Relaxed structures: F-43m ZnS(110) on R-3m Bi2GeTe4(0001)

4 cells of ZnS(110) on 5 of Bi2GeTe4(0001), with [1-10] along [10-10]; the film is strained by +0.8% and −1.2% in the plane and +0.0% along its normal. The learned potential PET-MAD placed the film on the substrate, for up to three pairs of terminations. DFT then relaxed up to 6 Å on each side of the interface, with the rest of the substrate held and the rest of the film rigid, and the same atoms of each slab alone.

The interface (20 Bi, 10 Ge, 40 S, 40 Te and 40 Zn atoms), relaxed in r2SCAN+rVV10:
150
Lattice="0 7.5043 0 -10.8315 -3.7521 0 0 0 60.48" pbc="T T F"
Te -8.662 -2.5 7.631
Te -10.829 1.252 7.631
Te -6.496 1.252 7.631
Te -2.163 1.252 7.631
Te -4.33 5.005 7.631
Bi -10.826 -3.751 9.374
Bi -8.66 0.001 9.374
Bi -4.327 0.001 9.374
Bi -6.493 3.754 9.374
Bi -2.161 3.754 9.374
Te -10.829 -1.249 11.482
Te -6.497 -1.249 11.482
Te -8.663 2.503 11.482
Te -4.331 2.503 11.482
Te -2.164 6.255 11.482
Ge -8.665 -2.501 13.119
Ge -6.499 1.251 13.119
Ge -2.166 1.251 13.119
Ge -4.333 5.003 13.119
Ge 0 5.003 13.119
Te -8.665 0 14.766
Te -4.333 0 14.766
Te 0 0 14.766
Te -6.499 3.752 14.766
Te -2.166 3.752 14.766
Bi -6.499 -1.251 16.859
Bi -8.665 2.501 16.859
Bi -4.333 2.501 16.859
Bi 0 2.501 16.859
Bi -2.166 6.254 16.859
Te -8.665 -2.501 18.604
Te -6.499 1.251 18.604
Te -2.166 1.251 18.604
Te -4.333 5.003 18.604
Te 0 5.003 18.604
Te -8.665 0 21.726
Te -4.333 0 21.726
Te 0 0 21.726
Te -6.499 3.752 21.726
Te -2.166 3.752 21.726
Bi -6.499 -1.251 23.471
Bi -8.665 2.501 23.471
Bi -4.333 2.501 23.471
Bi 0 2.501 23.471
Bi -2.166 6.254 23.471
Te -8.665 -2.501 25.564
Te -6.499 1.251 25.564
Te -2.166 1.251 25.564
Te -4.333 5.003 25.564
Te 0 5.003 25.564
Ge -8.665 0 27.211
Ge -4.333 0 27.211
Ge 0 0 27.211
Ge -6.499 3.752 27.211
Ge -2.166 3.752 27.211
Te -10.817 -1.252 28.823
Te -8.677 2.499 28.849
Te -4.344 2.509 28.808
Te -6.483 -1.256 28.88
Te -2.175 6.248 28.878
Bi -8.671 -2.47 30.949
Bi -6.505 1.263 30.931
Bi -2.176 1.301 30.896
Bi -4.319 5.001 30.997
Bi -0.005 4.989 30.969
Te -4.298 0.016 32.609
Te -0.066 0.009 32.605
Te -8.613 0.006 32.698
Te -6.558 3.759 32.725
Te -2.134 3.748 32.775
S -10.168 -1.821 35.557
S -10.165 1.917 35.559
S -4.742 1.924 35.56
S -4.745 5.68 35.563
Zn -5.923 3.801 35.925
Zn -0.45 0.049 36.044
Zn -0.495 3.803 35.985
Zn -5.853 0.052 36.071
Zn -8.918 -1.829 37.489
Zn -8.919 1.915 37.492
Zn -3.504 1.929 37.496
S -7.55 3.794 37.531
Zn -3.508 5.667 37.497
S -7.546 0.044 37.573
S -2.139 0.045 37.562
S -2.134 3.799 37.559
S -10.242 -1.834 39.429
S -10.242 1.92 39.431
S -4.83 1.921 39.432
Zn -6.207 3.795 39.45
S -4.829 5.667 39.432
Zn -6.19 0.042 39.474
Zn -0.781 0.043 39.465
Zn -0.777 3.795 39.464
Zn -8.911 -1.838 41.339
S -7.546 0.038 41.339
S -2.131 0.038 41.339
Zn -8.911 1.914 41.339
Zn -3.495 1.914 41.339
S -7.546 3.79 41.339
S -2.131 3.79 41.339
Zn -3.495 5.666 41.339
S -10.254 -1.838 43.237
Zn -6.203 0.038 43.237
Zn -0.787 0.038 43.237
S -10.254 1.914 43.237
S -4.838 1.914 43.237
Zn -6.203 3.79 43.237
Zn -0.787 3.79 43.237
S -4.838 5.666 43.237
Zn -8.911 -1.838 45.135
S -7.546 0.038 45.135
S -2.131 0.038 45.135
Zn -8.911 1.914 45.135
Zn -3.495 1.914 45.135
S -7.546 3.79 45.135
S -2.131 3.79 45.135
Zn -3.495 5.666 45.135
S -10.254 -1.838 47.033
Zn -6.203 0.038 47.033
Zn -0.787 0.038 47.033
S -10.254 1.914 47.033
S -4.838 1.914 47.033
Zn -6.203 3.79 47.033
Zn -0.787 3.79 47.033
S -4.838 5.666 47.033
Zn -8.902 -1.831 48.903
Zn -8.902 1.921 48.903
Zn -3.486 1.921 48.903
Zn -3.486 5.673 48.903
S -7.53 0.045 48.95
S -2.114 0.045 48.95
S -7.53 3.797 48.95
S -2.114 3.797 48.95
S -10.258 -1.826 50.805
S -10.258 1.926 50.805
S -4.843 1.926 50.805
S -4.843 5.678 50.805
Zn -6.212 0.05 50.912
Zn -0.797 0.05 50.912
Zn -6.212 3.802 50.912
Zn -0.797 3.802 50.912
Zn -8.534 -1.825 52.275
Zn -8.534 1.927 52.275
Zn -3.119 1.927 52.275
Zn -3.119 5.679 52.275
S -7.459 0.05 52.849
S -2.043 0.05 52.849
S -7.459 3.802 52.849
S -2.043 3.802 52.849

The strained slab of F-43m ZnS(110) alone (40 S and 40 Zn atoms), relaxed in r2SCAN+rVV10:
80
Lattice="0 7.5043 0 -10.8315 -3.7521 0 0 0 30.72" pbc="T T F"
S -10.163 -1.824 6.696
S -10.163 1.929 6.697
S -4.747 1.926 6.695
S -4.747 5.681 6.697
Zn -5.822 0.052 7.269
Zn -0.406 0.053 7.269
Zn -5.82 3.805 7.272
Zn -0.406 3.805 7.27
Zn -8.917 -1.827 8.634
Zn -8.916 1.925 8.635
Zn -3.5 1.925 8.635
Zn -3.5 5.677 8.635
S -7.546 0.048 8.744
S -2.13 0.049 8.744
S -7.548 3.802 8.745
S -2.13 3.801 8.744
S -10.233 -1.831 10.598
Zn -6.189 0.045 10.644
Zn -0.773 0.045 10.644
S -10.234 1.92 10.598
S -4.817 1.921 10.598
Zn -6.189 3.797 10.645
Zn -0.773 3.797 10.645
S -4.818 5.672 10.598
Zn -8.911 -1.838 12.515
S -7.546 0.038 12.515
S -2.131 0.038 12.515
Zn -8.911 1.914 12.515
Zn -3.495 1.914 12.515
S -7.546 3.79 12.515
S -2.131 3.79 12.515
Zn -3.495 5.666 12.515
S -10.254 -1.838 14.413
Zn -6.203 0.038 14.413
Zn -0.787 0.038 14.413
S -10.254 1.914 14.413
S -4.838 1.914 14.413
Zn -6.203 3.79 14.413
Zn -0.787 3.79 14.413
S -4.838 5.666 14.413
Zn -8.911 -1.838 16.311
S -7.546 0.038 16.311
S -2.131 0.038 16.311
Zn -8.911 1.914 16.311
Zn -3.495 1.914 16.311
S -7.546 3.79 16.311
S -2.131 3.79 16.311
Zn -3.495 5.666 16.311
S -10.254 -1.838 18.209
Zn -6.203 0.038 18.209
Zn -0.787 0.038 18.209
S -10.254 1.914 18.209
S -4.838 1.914 18.209
Zn -6.203 3.79 18.209
Zn -0.787 3.79 18.209
S -4.838 5.666 18.209
Zn -8.902 -1.831 20.079
S -7.53 0.045 20.126
S -2.114 0.045 20.126
Zn -8.902 1.921 20.079
Zn -3.486 1.921 20.079
S -7.53 3.797 20.126
S -2.114 3.797 20.126
Zn -3.486 5.673 20.079
S -10.258 -1.826 21.981
S -10.258 1.926 21.981
S -4.843 1.926 21.981
S -4.843 5.678 21.981
Zn -6.212 0.05 22.088
Zn -0.797 0.05 22.088
Zn -6.212 3.802 22.088
Zn -0.797 3.802 22.088
Zn -8.534 -1.825 23.451
Zn -8.534 1.927 23.451
Zn -3.119 1.927 23.451
Zn -3.119 5.679 23.451
S -7.459 0.05 24.025
S -2.043 0.05 24.025
S -7.459 3.802 24.025
S -2.043 3.802 24.025
